Relaxed structures from a DFT study of interstitial H near the interface of nitrided SiO2 on the polar faces of 4H-SiC

They can include metastable forms and reference structures, such as a clean host or a free molecule. Learned potentials proposed many of the starting structures, and made any amorphous part.

A periodic cell (C166H7N26O124Si244, net moment 1 μB), relaxed in HSE06:
567
Lattice="10.6704 11.089 0 -11.524 11.089 0 -0.4669 -0.38 26.8402" pbc="T T T"
C -3.533 11.788 0.562
C 7.564 11.787 0.562
C 3.29 7.291 0.707
C 0.206 7.943 0.696
C -9.491 13.149 0.731
C 1.606 13.148 0.732
C 2.863 18.38 0.707
C -0.221 19.032 0.696
C -0.966 2.937 0.821
C -4.759 6.516 0.767
C -1.393 14.027 0.822
C -5.186 17.605 0.767
C 1.216 5.057 0.886
N -2.722 8.785 0.913
N 8.375 8.785 0.913
N -5.69 9.565 0.895
N 5.407 9.565 0.896
N -0.551 10.968 0.922
N 10.546 10.968 0.922
C 0.789 16.147 0.886
N -1.848 5.822 1.032
N -8.645 10.247 0.966
N 2.452 10.248 0.966
N -6.515 12.464 0.951
N 4.582 12.464 0.951
N -4.427 14.695 0.997
N 6.67 14.695 0.996
N -7.328 15.372 0.999
N 3.769 15.372 0.999
N -2.275 16.911 1.033
Si -6.07 7.853 1.306
Si 5.028 7.853 1.307
Si -1.05 9.285 1.316
Si -3.992 10.006 1.278
Si 7.105 10.006 1.278
Si -1.792 12.221 1.329
Si 9.305 12.221 1.329
Si -1.477 20.375 1.317
Si 0.767 3.331 1.445
Si 2.947 5.516 1.445
Si -3.05 7.075 1.423
Si 1.993 8.548 1.35
Si -6.957 10.757 1.387
Si 4.141 10.757 1.388
Si -9.945 11.412 1.379
Si 1.152 11.412 1.38
Si -4.84 12.99 1.372
Si 6.257 12.99 1.372
Si -7.762 13.677 1.386
Si 3.335 13.677 1.386
Si 0.34 14.42 1.445
Si 2.52 16.605 1.445
Si -3.477 18.164 1.424
Si 1.566 19.637 1.35
Si -2.32 4.134 1.454
Si -0.16 6.248 1.486
Si -2.747 15.224 1.454
Si -5.68 15.865 1.457
Si 5.417 15.865 1.457
Si -0.587 17.337 1.487
C -6.104 7.772 3.217
C 4.993 7.772 3.217
C 1.992 8.496 3.244
C -0.971 9.237 3.226
C -3.968 10.029 3.203
C 7.13 10.029 3.203
C -1.84 12.221 3.23
C 9.258 12.221 3.23
C 1.565 19.585 3.244
C -1.397 20.326 3.226
C 0.747 3.332 3.309
C -2.265 4.087 3.318
C 2.883 5.564 3.311
C -0.12 6.287 3.335
C -3.119 7.056 3.295
C -6.955 10.732 3.27
C 4.142 10.732 3.27
C -9.945 11.467 3.266
C 1.152 11.467 3.267
C -4.812 12.944 3.26
C 6.285 12.944 3.26
C -7.81 13.679 3.277
C 3.287 13.679 3.277
C 0.321 14.421 3.309
C -2.692 15.176 3.318
C -5.667 15.917 3.32
C 5.43 15.917 3.32
C 2.456 16.653 3.311
C -0.546 17.376 3.335
C -3.546 18.145 3.296
Si 0.3 1.604 3.898
Si 2.454 3.829 3.926
Si -0.549 4.56 3.936
Si -3.54 5.328 3.936
Si 4.583 6.063 3.92
Si 1.591 6.786 3.921
Si -1.408 7.538 3.918
Si -4.399 8.298 3.874
Si 6.698 8.298 3.875
Si -7.388 9.005 3.878
Si 3.709 9.005 3.878
Si 0.722 9.738 3.886
Si -2.259 10.485 3.859
Si 8.838 10.486 3.859
Si -5.247 11.229 3.893
Si 5.85 11.229 3.893
Si -8.237 11.958 3.906
Si 2.86 11.958 3.906
Si -0.126 12.693 3.898
Si -3.116 13.44 3.904
Si 7.981 13.44 3.904
Si -6.096 14.178 3.912
Si 5.001 14.178 3.912
Si 2.028 14.918 3.926
Si -0.976 15.649 3.936
Si -3.967 16.417 3.936
Si 4.157 17.152 3.92
Si 1.164 17.875 3.921
Si -1.835 18.627 3.919
Si 0.295 20.827 3.886
C 0.3 1.606 5.787
C 2.448 3.834 5.807
C -0.548 4.568 5.812
C -3.54 5.324 5.813
C 4.58 6.063 5.804
C 1.587 6.791 5.808
C -1.41 7.537 5.802
C -4.403 8.283 5.78
C 6.694 8.283 5.78
C -7.387 9.003 5.783
C 3.71 9.003 5.783
C 0.727 9.735 5.781
C -2.261 10.479 5.763
C 8.836 10.479 5.763
C -5.248 11.226 5.792
C 5.849 11.226 5.792
C -8.234 11.962 5.798
C 2.863 11.962 5.797
C -0.127 12.696 5.787
C -3.112 13.439 5.794
C 7.985 13.439 5.794
C -6.091 14.182 5.798
C 5.006 14.182 5.798
C 2.021 14.923 5.807
C -0.975 15.657 5.812
C -3.967 16.414 5.813
C 4.153 17.152 5.804
C 1.161 17.88 5.808
C -1.837 18.626 5.802
C 0.3 20.824 5.782
Si 0.736 3.334 6.414
Si -2.264 4.083 6.412
Si 2.876 5.563 6.421
Si -0.128 6.304 6.415
Si -3.119 7.05 6.424
Si -6.103 7.784 6.424
Si 4.994 7.784 6.423
Si 2.007 8.513 6.428
Si -0.98 9.258 6.416
Si -3.969 9.998 6.412
Si 7.129 9.998 6.412
Si -6.956 10.728 6.418
Si 4.141 10.728 6.418
Si -9.943 11.458 6.404
Si 1.154 11.458 6.403
Si -1.834 12.197 6.399
Si 9.263 12.197 6.399
Si -4.817 12.948 6.422
Si 6.28 12.948 6.422
Si -7.796 13.689 6.417
Si 3.301 13.689 6.417
Si 0.309 14.423 6.414
Si -2.691 15.172 6.412
Si -5.672 15.912 6.427
Si 5.425 15.912 6.427
Si 2.45 16.652 6.421
Si -0.555 17.393 6.415
Si -3.546 18.139 6.424
Si 1.581 19.602 6.428
Si -1.407 20.347 6.416
C -1.407 1.103 8.276
C 0.737 3.337 8.294
C -2.27 4.089 8.282
C -5.249 4.822 8.314
C 2.879 5.563 8.297
C -0.133 6.309 8.29
C -3.116 7.045 8.315
C -6.105 7.778 8.313
C 4.992 7.778 8.313
C -9.092 8.511 8.324
C 2.006 8.511 8.324
C -0.978 9.261 8.308
C -3.97 9.995 8.304
C 7.127 9.995 8.304
C -6.958 10.727 8.314
C 4.139 10.727 8.313
C -9.94 11.453 8.282
C 1.158 11.453 8.281
C -1.834 12.193 8.276
C -4.818 12.951 8.31
C 6.28 12.952 8.31
C -7.79 13.693 8.293
C 3.307 13.693 8.293
C 0.31 14.426 8.294
C -2.697 15.178 8.282
C -5.676 15.91 8.314
C 2.452 16.652 8.298
C -0.56 17.398 8.29
C -3.543 18.134 8.315
C -1.405 20.35 8.309
Si -1.005 2.837 8.865
Si -3.966 3.593 8.937
Si 1.164 5.097 8.89
Si -1.829 5.805 8.933
Si -4.825 6.547 8.945
Si -2.685 8.773 8.94
Si -5.677 9.495 8.947
Si 5.42 9.495 8.947
Si -11.64 10.984 8.935
Si -0.543 10.984 8.935
Si -3.537 11.718 8.934
Si 7.56 11.718 8.934
Si -6.527 12.455 8.94
Si 4.571 12.455 8.939
Si -9.488 13.167 8.887
Si 1.609 13.167 8.887
Si -1.431 13.926 8.865
Si -4.393 14.682 8.937
Si -7.379 15.416 8.949
Si 3.718 15.416 8.95
Si 0.738 16.186 8.89
Si -2.256 16.894 8.933
Si -5.252 17.636 8.945
Si -3.111 19.862 8.94
Si -7.809 7.279 8.958
Si 3.288 7.279 8.957
Si 0.292 8.022 8.952
Si -8.667 10.235 8.956
Si 2.43 10.236 8.955
Si -0.135 19.111 8.953
C -1.012 2.836 10.712
C 1.166 5.109 10.749
C -9.478 13.156 10.746
C 1.62 13.156 10.745
C -1.439 13.925 10.712
C 0.739 16.198 10.749
C -3.959 3.598 10.829
C -1.825 5.802 10.833
C -4.822 6.546 10.839
C -2.683 8.781 10.831
C -5.684 9.484 10.846
C 5.414 9.484 10.845
C -11.633 10.993 10.839
C -0.535 10.993 10.838
C -3.536 11.723 10.829
C 7.562 11.723 10.829
C -6.532 12.455 10.833
C 4.566 12.456 10.832
C -4.386 14.687 10.829
C -2.252 16.89 10.833
C -5.249 17.634 10.839
C -3.11 19.869 10.832
C -7.818 7.271 10.863
C 3.28 7.271 10.862
C 0.279 8.018 10.858
C -8.674 10.229 10.865
C 2.423 10.23 10.864
C -7.377 15.418 10.856
C 3.72 15.419 10.856
C -0.148 19.107 10.859
Si 0.732 3.335 11.139
Si 0.306 14.424 11.139
Si -1.388 1.145 11.433
Si -2.231 4.065 11.435
Si -3.107 7.049 11.432
Si -1.815 12.234 11.433
Si -4.824 12.963 11.438
Si 6.273 12.963 11.437
Si -2.658 15.153 11.435
Si -3.534 18.138 11.433
Si -5.232 4.823 11.477
Si 2.844 5.541 11.488
Si -0.121 6.277 11.487
Si -6.112 7.752 11.492
Si 4.985 7.752 11.491
Si -9.113 8.496 11.485
Si 1.984 8.496 11.483
Si -0.98 9.282 11.472
Si -3.978 10.001 11.451
Si 7.119 10.001 11.451
Si -6.958 10.727 11.46
Si 4.139 10.727 11.458
Si -9.934 11.485 11.501
Si 1.163 11.485 11.5
Si -7.82 13.69 11.46
Si 3.278 13.69 11.459
Si -5.659 15.912 11.477
Si 2.417 16.631 11.489
Si -0.547 17.366 11.487
Si -1.407 20.371 11.473
C 0.733 3.33 12.862
C 0.307 14.419 12.862
C -1.371 1.173 13.331
C -3.098 7.062 13.295
C -3.989 10.012 13.336
C 7.108 10.012 13.335
C -6.962 10.713 13.349
C 4.135 10.714 13.347
C -1.797 12.262 13.33
C -4.841 12.976 13.305
C 6.256 12.976 13.305
C -3.526 18.15 13.296
C -2.194 4.051 13.351
C -5.191 4.833 13.391
C 2.823 5.503 13.425
C -0.129 6.253 13.439
C -6.13 7.722 13.413
C 4.967 7.722 13.412
C -9.132 8.486 13.369
C 1.966 8.486 13.367
C -0.986 9.316 13.38
C -7.837 13.703 13.367
C 3.26 13.704 13.366
C -2.621 15.14 13.351
C -5.618 15.922 13.39
C 2.396 16.592 13.426
C -0.556 17.342 13.439
C -1.414 20.404 13.381
C -9.934 11.508 13.488
C 1.164 11.508 13.486
Si 0.357 1.842 13.886
Si -2.692 2.359 13.919
Si 2.209 3.737 13.877
Si -0.373 4.384 13.89
Si -3.431 5.334 13.917
Si -7.416 8.984 13.925
Si 3.682 8.985 13.923
Si -2.296 10.557 13.939
Si 8.8 10.557 13.939
Si -5.271 11.253 13.94
Si 5.826 11.253 13.939
Si -0.07 12.931 13.885
Si -3.118 13.448 13.919
Si 1.782 14.826 13.878
Si -0.801 15.472 13.89
Si -3.859 16.422 13.917
Si -1.42 7.587 13.951
Si -4.399 8.266 13.963
Si 6.698 8.266 13.963
Si -8.191 11.98 14
Si 2.906 11.98 13.998
Si -6.104 14.219 13.985
Si 4.994 14.219 13.985
Si -1.847 18.674 13.951
Si -6.546 5.962 14.052
Si 4.551 5.962 14.051
Si 1.566 6.735 14.078
Si -10.382 9.745 14.063
Si 0.717 9.746 14.061
Si 1.138 17.823 14.08
C 0.734 3.301 15.174
C 0.306 14.389 15.175
H -4.384 8.262 15.443
H 6.713 8.262 15.443
O -3.133 5.46 15.528
O -7.617 8.944 15.547
O 3.484 8.946 15.544
O -3.562 16.546 15.529
O -2.712 2.192 15.557
O -2.551 10.743 15.572
O 8.545 10.742 15.573
O -7.884 12.064 15.622
O 3.212 12.063 15.621
O -3.136 13.282 15.558
O 4.548 5.675 15.691
N -1.591 7.786 15.663
N -5.226 11.506 15.681
N 5.869 11.505 15.68
N -6.151 14.197 15.747
N 4.945 14.196 15.746
O 4.123 16.763 15.692
N -2.018 18.869 15.663
N 0.736 9.433 15.805
N 0.304 20.52 15.808
N 1.634 6.803 15.857
N 1.204 17.89 15.86
Si -3.605 11.848 16.183
Si 7.49 11.847 16.183
H 0.719 3.273 16.262
Si -8.973 8.445 16.283
Si 2.129 8.445 16.279
Si -6.468 12.56 16.284
Si 4.627 12.559 16.284
H 0.29 14.361 16.262
Si -2.101 6.328 16.421
Si -2.532 17.412 16.424
O -0.728 5.456 16.682
Si -0.616 8.783 16.689
Si -6.51 15.587 16.73
Si 4.589 15.586 16.73
O -1.161 16.539 16.693
Si -1.048 19.867 16.691
Si 0.614 6.268 17.172
Si 0.183 17.352 17.175
O -4.966 5.178 17.702
O -2.862 6.766 17.746
O 0.03 7.691 17.714
O -5.399 16.27 17.705
O -3.297 17.858 17.745
O -0.398 18.778 17.716
O 2.579 8.445 17.808
O -8.523 8.453 17.812
O -1.31 9.705 17.821
O -3.613 11.957 17.762
O 7.479 11.957 17.762
O -7.595 15.021 17.838
O 3.506 15.023 17.84
O -1.751 20.782 17.825
O -6.619 12.609 17.9
O 4.473 12.607 17.899
H -1.087 3.097 18.232
Si -4.208 6.343 18.518
Si -4.641 17.437 18.52
O 1.155 5.666 18.602
O 0.727 16.752 18.604
O -5.118 7.671 18.694
O 5.97 7.674 18.697
O 0.303 0.64 18.813
O -0.149 11.757 18.832
Si -7.522 13.676 18.752
Si 3.572 13.675 18.751
O -9.003 13.075 18.962
O 2.088 13.081 18.956
Si -1.08 10.481 19.215
Si -1.502 21.563 19.212
Si 2.464 8.864 19.346
O -5.069 10.334 19.311
O 6.04 10.336 19.317
Si -3.903 11.465 19.262
Si 7.201 11.473 19.266
Si -8.626 8.856 19.355
O -9.005 10.425 19.408
O 2.067 10.429 19.377
Si -9.793 11.829 19.573
Si 1.294 11.838 19.568
Si -5.555 8.832 19.735
Si 5.537 8.84 19.736
O -2.525 10.831 19.77
O 8.586 10.855 19.772
O -3.647 5.798 19.924
O -4.077 16.894 19.925
Si 0.684 6.382 20.022
O -7.144 8.755 19.973
O 3.946 8.782 19.968
Si 0.256 17.467 20.024
O -0.951 6.207 20.123
O 1.43 7.843 20.077
O -4.109 12.807 20.133
O 6.989 12.816 20.133
O -1.38 17.296 20.122
O 1.004 18.927 20.081
O -6.902 13.876 20.221
O 4.191 13.869 20.222
O -0.375 9.833 20.562
O -0.802 20.915 20.562
Si -2.716 16.594 20.747
Si -2.288 5.51 20.752
O -2.597 14.967 20.847
O -2.171 3.884 20.872
O -4.876 8.461 21.144
O 6.205 8.459 21.148
O -10.118 11.973 21.166
O 0.993 11.971 21.167
Si -3.183 2.701 21.337
Si -3.607 13.788 21.329
O 1.193 5.676 21.393
O 0.763 16.76 21.395
Si -6.394 13.7 21.741
Si 4.698 13.694 21.742
Si -10.89 10.693 21.828
Si 0.211 10.697 21.829
O -4.976 14.469 21.884
O 6.115 14.467 21.889
O -2.53 6.124 22.217
O -3.477 10.413 22.162
O 7.618 10.407 22.157
O -6.08 12.165 22.172
O 5.016 12.16 22.174
O -2.956 17.192 22.22
O -2.464 1.828 22.499
Si -4.48 9.206 22.503
Si 6.614 9.202 22.504
O -2.885 12.922 22.495
O -0.572 0.061 22.775
O -9.835 9.935 22.798
O 1.262 9.934 22.799
O -0.994 11.158 22.774
O -7.527 14.209 22.756
O 3.564 14.203 22.755
Si 1.294 5.779 22.998
Si -2.551 11.421 23.004
Si 8.541 11.414 23.003
Si 0.866 16.867 22.999
O -5.763 9.817 23.26
O 5.34 9.816 23.272
O 7.347 8.144 23.431
O -3.755 8.151 23.441
O 1.843 4.367 23.522
Si -3.363 6.601 23.493
O 2.337 6.917 23.462
Si -6.231 11.327 23.547
O 1.415 15.456 23.526
Si -3.789 17.682 23.491
O 1.91 18.006 23.461
Si 4.866 11.326 23.552
O -4.693 5.702 23.688
O -5.123 16.788 23.688
O -0.091 6.106 23.753
O -0.518 17.196 23.754
O -7.79 11.305 23.882
O 3.307 11.302 23.885
Si 3.19 3.663 24.033
Si 2.762 14.751 24.034
Si -9.06 10.366 24.16
Si 2.037 10.365 24.162
O -2.902 11.105 24.57
O 8.188 11.099 24.568
O -6.515 7.316 24.685
O 4.583 7.317 24.686
O 4.195 4.685 24.779
Si -5.805 5.866 24.837
Si 5.291 5.866 24.838
O -2.451 6.534 24.805
Si -8.109 7.526 24.798
Si 2.988 7.525 24.799
O -5.377 11.954 24.793
O 5.718 11.958 24.796
O 3.771 15.772 24.776
O -2.88 17.62 24.805
O -8.54 9.057 24.925
O 2.555 9.056 24.928
Si -0.968 6.045 25.11
O -10.006 11.232 25.133
O 1.09 11.232 25.134
O -8.877 13.635 25.07
O 2.22 13.634 25.072
Si -1.396 17.135 25.111
O -0.045 2.169 25.234
O -0.473 13.258 25.234
O -2.815 2.357 25.369
O -3.244 13.45 25.37
O -1.12 4.469 25.491
Si 7.18 11.95 25.525
Si -3.916 11.951 25.525
O -1.546 15.558 25.491
Si 1.433 1.661 25.693
Si 1.005 12.749 25.694
Si -1.358 2.91 25.845
Si -1.785 13.999 25.846
O 2.545 6.719 26.143
O -0.296 7.136 26.143
O 2.118 17.809 26.142
O -0.725 18.226 26.144
O -4.995 5.876 26.227
O -5.421 16.965 26.227
H 0.788 4.683 26.637
H 0.361 15.772 26.637
